Relaxed structures from a DFT study of the aqueous equilibrium [Hf(HPO4)(OH)2(H2O)3] + H3PO4 ⇌ [Hf(HPO4)(H2PO4)(OH)(H2O)3] + H2O; ligand, in any protonation state: phosphate

They can include metastable forms and fragments. Learned potentials proposed many of the starting structures.

A dissolved species (10 H, 1 Hf, 12 O and 2 P atoms, singlet), relaxed in B3LYP-D4 in a continuum of water:
25
pbc="F F F"
Hf 0.904 -0.31 0.381
O -2.803 1.402 0.146
P -2.187 0.502 -0.869
O -1.095 -0.43 -0.351
O -3.362 -0.354 -1.51
O -1.565 1.3 -2.1
O 0.67 1.792 0.796
P 0.144 1.665 2.265
O 0.227 0.104 2.381
O 0.86 2.434 3.315
O -1.384 2.107 2.279
O 1.196 0.863 -1.598
O 1.163 -1.845 -1.301
O 0.519 -2.299 1.381
O 2.828 -0.442 0.655
H 1.659 0.39 -2.31
H 3.775 -0.587 0.573
H -0.024 -2.257 2.186
H 0.371 -2.297 -1.637
H -3.091 -0.957 -2.225
H -1.922 1.814 1.484
H 1.851 -2.523 -1.2
H 0.209 -3.061 0.865
H -0.581 1.266 -2.11
H 1.639 1.724 -1.495

A dissolved species (12 H, 1 Hf, 13 O and 2 P atoms, singlet), relaxed in B3LYP-D4 in a continuum of water:
28
pbc="F F F"
Hf -0.812 0.469 0.331
O 0.825 1.264 1.422
P 2.111 0.621 1.962
O 2.87 -0.001 0.714
O 3.093 1.743 2.494
O 1.863 -0.356 3.061
O 0.636 -0.762 -0.604
P 0.631 -1.938 -1.651
O 0.12 -1.198 -3.028
O 1.999 -2.495 -1.858
O -0.504 -2.882 -1.316
O -2.375 1.446 0.954
O -2.049 -1.411 0.124
O -0.695 -0.725 2.244
O -0.017 2.287 -0.78
O -1.627 0.561 -1.812
H 0.452 2.952 -0.251
H -2.56 0.32 -1.926
H -1.065 -1.622 2.217
H -3.26 1.794 1.101
H -2.938 -1.307 -0.252
H 0.823 -0.698 -3.477
H 0.18 -0.759 2.716
H 2.209 -0.382 0.072
H -0.59 2.753 -1.41
H 3.346 2.421 1.842
H -1.552 -2.093 -0.452
H -1.114 -0.003 -2.44

A dissolved species (10 H, 1 Hf, 12 O and 2 P atoms, singlet), relaxed in B3LYP-D4 in a continuum of water:
25
pbc="F F F"
Hf 0.074 -0.113 -0.126
O 1.207 -1.128 1.392
P 0.939 -2.603 0.957
O 0.07 -2.305 -0.297
O 0.004 -3.29 2.071
O 2.117 -3.488 0.789
O -0.282 1.286 1.523
P 0.961 2.19 1.287
O 1.627 1.402 0.128
O 0.434 3.523 0.522
O 1.773 2.551 2.475
O -0.771 1.71 -1.271
O 1.6 -0.385 -1.737
O -1.234 -0.771 -1.907
O -1.896 -0.588 0.808
H -0.814 -2.796 2.256
H 0.064 4.205 1.108
H -1.721 1.718 -1.477
H -0.567 2.583 -0.875
H 2.147 0.369 -2.011
H 1.433 -0.937 -2.518
H -1.142 -1.727 -2.059
H -1.108 -0.34 -2.769
H -2.568 -1.149 0.388
H -2.348 0.084 1.345

A dissolved species (10 H, 1 Hf, 12 O and 2 P atoms, singlet), relaxed in B3LYP-D4 in a continuum of water:
25
pbc="F F F"
Hf -1.022 0.389 0.154
O -1.204 0.244 -1.907
P -1.29 -0.931 -2.911
O -2.273 -1.991 -2.253
O 0.161 -1.596 -2.929
O -1.702 -0.61 -4.293
O 0.585 1.751 0.263
P 1.979 1.988 0.83
O 2.821 0.769 0.21
O 1.788 1.631 2.384
O 2.627 3.297 0.617
O 0.809 -1.093 -0.25
O -2.045 -1.351 0.311
O -2.422 1.739 0.489
O -0.491 0.04 2.311
H -2.277 -1.912 -1.248
H 0.581 -1.579 -2.036
H 3.778 0.774 0.388
H 2.537 1.837 2.969
H 0.805 -1.9 0.29
H 1.69 -0.676 -0.126
H -1.88 -2.077 0.929
H -3.384 1.64 0.508
H 0.33 0.477 2.629
H -0.502 -0.861 2.674

A dissolved species with 12 outer waters (34 H, 1 Hf, 24 O and 2 P atoms, singlet), relaxed in B3LYP-D4 in a continuum of water:
61
pbc="F F F"
Hf 0.304 -0.338 -0.561
O -2.66 2.662 -1.34
P -2.374 1.337 -1.977
O -1.591 0.372 -1.1
O -3.72 0.621 -2.386
O -1.546 1.533 -3.322
O 1.025 1.708 -0.52
P 0.44 2.123 0.858
O -0.118 0.737 1.305
O 1.384 2.77 1.82
O -0.756 3.147 0.636
O 0.817 0.218 -2.707
O -0.414 -2.009 -1.957
O -0.443 -1.904 0.849
O 2.104 -1.217 -0.346
H 0.834 -0.566 -3.282
H 2.961 -0.876 -0.695
H -1.448 -1.995 0.855
H -1.402 -2.085 -2.01
H -3.63 -0.379 -2.322
H -1.414 2.935 -0.078
H -0.059 -2.883 -1.686
H -0.075 -2.787 0.633
H -0.642 1.129 -3.265
H 1.686 0.725 -2.867
O 5.276 1.497 0.777
H 6.14 1.26 1.146
H 4.629 1.38 1.527
O 3.445 1.184 2.734
H 2.69 1.744 2.438
H 3.13 0.254 2.638
O -4.417 -3.724 2.321
H -3.813 -4.282 2.836
H -4.934 -4.352 1.791
O 2.671 -1.452 2.332
H 1.832 -1.654 2.774
H 2.441 -1.411 1.37
O 4.441 -0.063 -1.244
H 4.805 0.487 -0.495
H 5.172 -0.621 -1.547
O -3.066 -1.89 0.778
H -3.124 -1.01 1.24
H -3.553 -2.543 1.336
O 3.071 1.447 -3.028
H 3.444 1.35 -3.918
H 3.666 0.923 -2.431
O 1.106 -3.805 -0.48
H 1.747 -3.059 -0.446
H 1.622 -4.622 -0.417
O -4.227 2.569 0.916
H -3.743 2.639 0.06
H -5.132 2.32 0.675
O 0.893 5.17 3.053
H 1.076 4.305 2.613
H 1.611 5.274 3.694
O -2.825 0.464 2.057
H -1.886 0.623 1.818
H -3.328 1.215 1.663
O -3.169 -1.946 -1.924
H -3.244 -1.973 -0.932
H -3.712 -2.676 -2.259

A dissolved species with 12 outer waters (34 H, 1 Hf, 24 O and 2 P atoms, singlet), relaxed in B3LYP-D4 in a continuum of water:
61
pbc="F F F"
Hf -0.06 0.109 -0.117
O -4.053 0.721 -0.825
P -2.995 0.322 -1.801
O -1.789 -0.404 -1.187
O -3.612 -0.603 -2.914
O -2.417 1.587 -2.58
O -1.002 2.044 0.289
P -1.652 1.688 1.647
O -1.183 0.204 1.746
O -1.236 2.526 2.82
O -3.227 1.755 1.506
O 0.227 1.518 -1.9
O 0.919 -1.211 -1.673
O 0.109 -1.828 0.896
O 1.801 0.716 0.473
H 0.582 1.184 -2.758
H 2.393 1.134 -0.171
H 0.395 -1.775 1.859
H 0.302 -1.957 -1.919
H -2.898 -0.98 -3.533
H -3.575 1.366 0.645
H 1.769 -1.641 -1.376
H 0.447 -2.677 0.51
H -1.454 1.739 -2.399
H 0.662 2.389 -1.653
O 1.523 3.209 1.741
H 0.644 3.203 2.164
H 1.64 2.278 1.445
O 0.566 1.001 4.355
H -0.057 1.558 3.835
H 1.39 1.511 4.378
O -1.66 -1.59 -4.364
H -0.915 -0.949 -4.4
H -1.329 -2.295 -3.774
O 3.093 -2.489 -0.745
H 3.912 -2.556 -1.259
H 3.331 -2.057 0.116
O -3.021 -1.856 2.053
H -2.37 -1.127 1.946
H -2.542 -2.643 1.755
O 0.981 -4.13 -0.223
H 1.121 -4.9 0.349
H 1.874 -3.779 -0.448
O 1.264 3.796 -1.016
H 2.156 4.024 -1.319
H 1.345 3.678 -0.039
O -2.415 4.913 3.48
H -1.741 5.395 3.982
H -1.982 4.06 3.239
O 3.334 -1.16 1.625
H 4.186 -0.794 1.905
H 2.817 -0.395 1.247
O 1.125 -1.542 3.316
H 0.902 -0.643 3.659
H 2.019 -1.442 2.922
O 0.678 0.043 -4.126
H 1.031 -0.572 -3.449
H 1.356 0.104 -4.816
O -0.842 -3.199 -2.094
H -1.537 -2.802 -1.543
H -0.333 -3.779 -1.485

A dissolved species with 12 outer waters (36 H, 1 Hf, 25 O and 2 P atoms, singlet), relaxed in B3LYP-D4 in a continuum of water:
64
pbc="F F F"
Hf -0.816 0.739 0.338
O -0.036 -2.506 -1.633
P -0.738 -2.687 -0.307
O -0.619 -1.42 0.554
O -0.186 -3.925 0.483
O -2.246 -3.099 -0.464
O -2.969 0.187 0.734
P -3.407 0.078 -0.746
O -2.048 0.46 -1.417
O -3.941 -1.26 -1.163
O -4.483 1.182 -1.088
O -0.918 0.232 2.555
O 0.608 0.112 -1.379
O -0.24 2.547 -1.037
O -1.451 2.527 1.189
O 1.239 1.22 1.094
H 0.831 -4.016 0.514
H -2.91 -2.386 -0.764
H -4.151 2.114 -0.86
H -0.718 -0.702 2.721
H -0.391 0.772 3.222
H 0.393 -0.814 -1.652
H 1.563 0.085 -1.148
H 0.465 2.356 -1.676
H 0.019 3.353 -0.563
H -2.082 2.417 1.925
H 1.347 2.124 1.487
H 2.058 0.939 0.645
O 2.155 -1.633 1.916
H 2.637 -1.131 1.222
H 1.22 -1.529 1.656
O -0.123 -1.868 -4.318
H -0.553 -0.981 -4.299
H -0.196 -2.181 -3.39
O 2.398 -4.068 0.646
H 2.464 -3.254 1.201
H 2.731 -3.782 -0.227
O 2.582 -0.159 4.229
H 2.447 -0.688 3.405
H 3.472 0.216 4.144
O 3.144 -0.336 -0.377
H 3.1 -1.183 -0.908
H 3.992 0.079 -0.597
O 0.777 3.561 2.256
H 1.038 4.454 1.987
H -0.117 3.379 1.852
O -3.463 3.502 -0.408
H -3.096 3.958 -1.18
H -2.675 3.217 0.126
O 0.503 1.624 4.289
H 1.317 1.061 4.292
H 0.73 2.412 3.754
O -3.847 1.844 2.719
H -3.703 1.381 3.557
H -3.659 1.168 2.025
O 2.711 -2.582 -1.79
H 2.848 -2.369 -2.744
H 1.727 -2.605 -1.709
O 2.62 -1.863 -4.467
H 1.63 -1.796 -4.471
H 2.934 -0.957 -4.607
O -1.428 0.582 -4.071
H -1.664 0.564 -3.111
H -0.827 1.336 -4.162

A dissolved species with 12 outer waters (36 H, 1 Hf, 25 O and 2 P atoms, singlet), relaxed in B3LYP-D4 in a continuum of water:
64
pbc="F F F"
Hf -0.141 0.55 -0.636
O 0.751 -2.348 -3.117
P 0.313 -2.718 -1.729
O 0.313 -1.511 -0.79
O 1.208 -3.842 -1.072
O -1.1 -3.418 -1.681
O -2.067 -0.377 0.075
P -2.775 -0.415 -1.301
O -1.673 0.298 -2.151
O -3.15 -1.782 -1.791
O -4.066 0.493 -1.273
O 0.314 -0.209 1.487
O 0.976 0.302 -2.714
O -0.02 2.556 -1.798
O -0.801 2.125 0.565
O 1.995 1.148 -0.348
H 2.206 -3.631 -1.1
H -1.903 -2.801 -1.749
H -3.84 1.441 -0.961
H 0.561 -1.171 1.553
H 0.973 0.283 2.041
H 0.931 -0.648 -3.014
H 1.921 0.504 -2.629
H 0.58 2.618 -2.558
H 0.132 3.34 -1.248
H -1.182 1.868 1.422
H 2.096 1.898 0.286
H 2.681 0.448 -0.141
O -2.992 -1.613 2.308
H -2.781 -0.89 2.927
H -2.683 -1.24 1.445
O 3.719 -3.236 -1.06
H 3.778 -2.321 -0.685
H 4.091 -3.175 -1.953
O 1.548 3.17 1.399
H 0.611 2.978 1.12
H 1.692 4.123 1.302
O -2.3 1.838 -4.295
H -1.515 1.91 -4.857
H -2.031 1.244 -3.551
O -2.97 4.104 -2.914
H -2.216 4.712 -2.922
H -2.686 3.333 -3.469
O -3.299 2.852 -0.489
H -2.394 2.663 -0.138
H -3.154 3.358 -1.327
O 2.024 1.136 3.133
H 1.589 1.284 3.987
H 1.96 1.994 2.649
O -1.301 -3.671 2.873
H -1.934 -2.924 2.7
H -1.322 -3.805 3.833
O 3.298 -1.354 2.673
H 2.923 -0.487 2.932
H 2.513 -1.925 2.514
O 3.799 -0.752 0.113
H 3.69 -0.988 1.079
H 4.694 -0.386 0.036
O 1.045 -2.792 1.872
H 0.219 -3.166 2.278
H 1.138 -3.233 1.01
O -1.702 0.815 3.166
H -1.287 1.126 3.985
H -0.998 0.317 2.7
